Relaxed structures from a DFT study of these cases:
- an inhibitor layer of hexanethiol (bound by HexSH → C6H13S* + H*, opening a bond of the surface) on amorphous Si3N4 with 4.3 NH2 and 4.3 NH per nm²
- a full inhibitor layer of hexanethiol (bound by HexSH → C6H13S* + H*, opening a bond of the surface) on amorphous Si3N4 with 4.3 NH2 and 4.3 NH per nm²

They can include metastable forms and reference structures, such as a clean host or a free molecule. Learned potentials proposed many of the starting structures, and made any amorphous part.

A slab (H28N46Si31), relaxed in r2SCAN+rVV10 with the first 39 atoms held:
105
Lattice="10.7284 0 0 0.5929 10.8538 0 0 0 32.5" pbc="T T F"
H 2.188 4.547 6
H 5.754 2.33 6.18
H 10.494 4.261 6.169
H 3.997 7.335 6.398
H 6.981 8.052 6.418
H 3.483 2.948 6.589
H 6.258 10.457 6.727
H 5.228 4.859 6.786
Si 1.007 4.577 6.898
H 1.956 8.568 7.009
H 10.335 1.802 7.179
N 3.734 6.919 7.282
Si 5.192 1.868 7.478
N 3.711 2.662 7.536
N 8.811 6.255 7.483
H 2.967 10.382 7.474
N 5.474 0.144 7.553
H 8.732 0.884 7.606
H 11.187 8.916 7.608
N 0.959 6.191 7.706
Si 7.428 7.49 7.714
N 8.138 0.096 7.828
Si 4.791 5.75 7.882
Si 2.231 7.385 7.867
N 10.335 8.554 8.019
N 1.193 3.546 8.275
Si 10.277 6.88 8.401
N 3.258 10.443 8.433
Si 10.619 2.415 8.501
N 6.178 6.616 8.522
Si 6.697 0.455 8.707
N 6.376 2.136 8.839
Si 2.889 3.427 8.774
Si 9.291 9.658 8.783
Si 8.696 4.95 8.914
N 7.897 8.588 8.904
N 9.094 3.269 8.985
N 3.942 4.813 9.137
N 2.371 7.853 9.543
Si 2.262 0.795 9.617
N 0.541 1.137 9.56
Si 3.485 9.262 9.629
Si 7.499 3.027 9.839
N 9.796 5.97 9.783
N 7.277 4.74 9.897
N 3.078 2.261 9.998
N 4.979 8.625 9.998
Si 6.638 8.918 10.039
Si 6.423 6.198 10.215
N 7.103 10.531 10.344
N 9.649 10.522 10.317
Si 3.922 5.09 10.826
N 3.427 10.559 10.808
Si 10.532 0.269 10.904
Si 1.964 7.062 11.103
N 7.034 7.588 11.097
N 5.012 6.281 11.248
N 2.298 5.337 11.286
Si 10.03 5.745 11.438
N 7.795 2.452 11.458
Si 8.427 10.338 11.509
Si 3.655 2.448 11.624
N 4.641 3.788 11.597
Si 4.702 7.943 11.612
N 0.963 9.674 11.61
N 10.51 4.11 11.781
N 11.108 7.047 11.759
N 3.035 7.985 12.143
N 4.74 1.268 12.247
N 10.503 1.356 12.274
Si 9.449 2.757 12.269
Si 4.377 10.703 12.267
Si 1.426 4.236 12.368
Si 10.636 8.571 12.422
N 8.958 8.86 12.373
Si 6.455 1.771 12.543
H 5.11 4.004 12.473
N 8.737 6.031 12.521
Si 7.915 7.511 12.542
N 2.22 2.705 12.578
N 5.266 9.275 12.583
Si 2.143 9.357 12.835
N 7.39 0.386 12.9
H 8.51 5.299 13.182
Si 1.303 1.392 13.275
N 2.944 10.81 13.318
H 5.753 9.115 13.458
H 7.865 10.669 13.725
N 6.217 2.89 13.82
N 9.073 3.218 13.909
N 0.861 8.798 13.876
N 1.283 4.831 13.999
N 7.023 7.625 14.031
H 0.984 5.795 14.076
H 7.026 3.358 14.205
H 6.375 6.871 14.226
H 9.845 3.756 14.295
H 8.877 2.439 14.527
H 5.489 2.699 14.491
H 2.103 4.69 14.576
H 0.975 8.115 14.61
H 7.61 7.755 14.845
N 1.013 1.693 14.931
H 0.522 2.517 15.236
H 0.799 0.891 15.503

A slab (C12H56N46S2Si31), relaxed in r2SCAN+rVV10 with the first 39 atoms held:
147
Lattice="10.7284 0 0 0.5929 10.8538 0 0 0 32.5" pbc="T T F"
H 2.188 4.547 6
H 5.754 2.33 6.18
H 10.494 4.261 6.169
H 3.997 7.335 6.398
H 6.981 8.052 6.418
H 3.483 2.948 6.589
H 6.258 10.457 6.727
H 5.228 4.859 6.786
Si 1.007 4.577 6.898
H 1.956 8.568 7.009
H 10.335 1.802 7.179
N 3.734 6.919 7.282
Si 5.192 1.868 7.478
N 3.711 2.662 7.536
N 8.811 6.255 7.483
H 2.967 10.382 7.474
N 5.474 0.144 7.553
H 8.732 0.884 7.606
H 11.187 8.916 7.608
N 0.959 6.191 7.706
Si 7.428 7.49 7.714
N 8.138 0.096 7.828
Si 4.791 5.75 7.882
Si 2.231 7.385 7.867
N 10.335 8.554 8.019
N 1.193 3.546 8.275
Si 10.277 6.88 8.401
N 3.258 10.443 8.433
Si 10.619 2.415 8.501
N 6.178 6.616 8.522
Si 6.697 0.455 8.707
N 6.376 2.136 8.839
Si 2.889 3.427 8.774
Si 9.291 9.658 8.783
Si 8.696 4.95 8.914
N 7.897 8.588 8.904
N 9.094 3.269 8.985
N 3.942 4.813 9.137
N 2.371 7.853 9.543
N 0.52 1.156 9.539
Si 2.232 0.785 9.61
Si 3.48 9.243 9.617
Si 7.535 3.027 9.793
N 9.792 5.963 9.784
N 7.258 4.729 9.863
N 3.067 2.231 10.004
Si 6.625 8.9 10.049
N 4.951 8.598 10.061
Si 6.438 6.19 10.22
N 7.006 10.534 10.344
N 9.512 10.685 10.289
Si 10.434 0.323 10.828
Si 3.957 5.006 10.846
N 3.329 10.519 10.809
Si 1.981 6.997 11.111
N 7.042 7.582 11.102
N 2.33 5.269 11.294
N 5.034 6.212 11.266
N 0.837 9.639 11.263
N 8.064 2.565 11.372
Si 10.042 5.744 11.44
H 1.828 9.622 11.447
Si 8.317 10.444 11.505
N 4.623 3.669 11.617
Si 3.611 2.35 11.662
N 0.402 7.035 11.731
Si 4.681 7.858 11.652
N 10.569 4.127 11.801
H 7.307 2.681 12.039
N 2.992 7.874 12.24
N 10.482 1.299 12.274
Si 9.552 2.784 12.264
Si 10.664 8.603 12.285
N 8.981 8.945 12.288
Si 4.153 10.538 12.309
N 4.489 1.098 12.43
H 5.25 3.813 12.403
Si 1.466 4.174 12.391
N 8.715 6.037 12.486
Si 7.959 7.569 12.545
N 2.164 2.582 12.6
N 5.19 9.191 12.645
N 7.232 0.38 12.964
Si 1.222 1.233 13.283
H 8.734 5.512 13.349
N 2.779 10.594 13.379
Si 5.81 1.185 13.517
Si 2.426 8.881 13.638
H 5.341 9.039 13.636
H 8.326 10.805 13.735
N 0.729 8.641 13.834
N 6.18 2.829 13.885
N 9.106 3.103 13.926
N 1.354 4.76 14.015
H 7.155 3.095 14.052
H 1.111 5.737 14.133
N 7.265 7.622 14.11
H 9.748 3.77 14.349
H 6.658 6.883 14.432
H 9.129 2.268 14.503
H 7.017 8.497 14.549
H 5.567 3.277 14.553
H 2.142 4.532 14.604
H 11.081 9.245 14.559
N 0.784 1.463 14.936
H 0.578 2.408 15.231
H 3.13 6.135 15.327
S 5.204 0.27 15.377
S 3.461 8.521 15.49
H 1.472 1.063 15.563
H 0.84 7.083 15.704
H 7.278 1.439 15.844
H 8.419 9.78 15.863
H 9.889 5.579 16.136
C 2.928 6.877 16.101
C 6.687 0.691 16.38
H 7.856 4.123 16.518
H 1.448 4.688 16.644
C 1.48 6.853 16.559
H 9.508 0.359 16.832
C 8.128 10.343 16.759
H 3.607 6.674 16.934
H 10.139 3.273 17.109
C 10.233 5.423 17.168
C 1.025 5.537 17.19
H 6.313 1.18 17.282
H 1.332 7.674 17.264
H 7.526 9.655 17.362
C 9.381 10.761 17.527
C 8.17 4.023 17.562
H 10.135 8.746 17.59
C 9.687 4.096 17.676
H 9.795 6.243 17.751
H 7.779 3.077 17.939
H 1.387 10.073 18.047
H 7.698 4.831 18.127
H 1.397 5.457 18.219
H 8.531 0.689 18.252
C 10.031 9.6 18.269
H 9.991 3.946 18.718
C 0.663 9.95 18.862
H 9.357 9.269 19.069
H 0.005 0.069 19.363
H 1.195 7.911 19.399
C 1.165 8.906 19.851
H 2.169 9.138 20.209
H 0.504 8.846 20.72
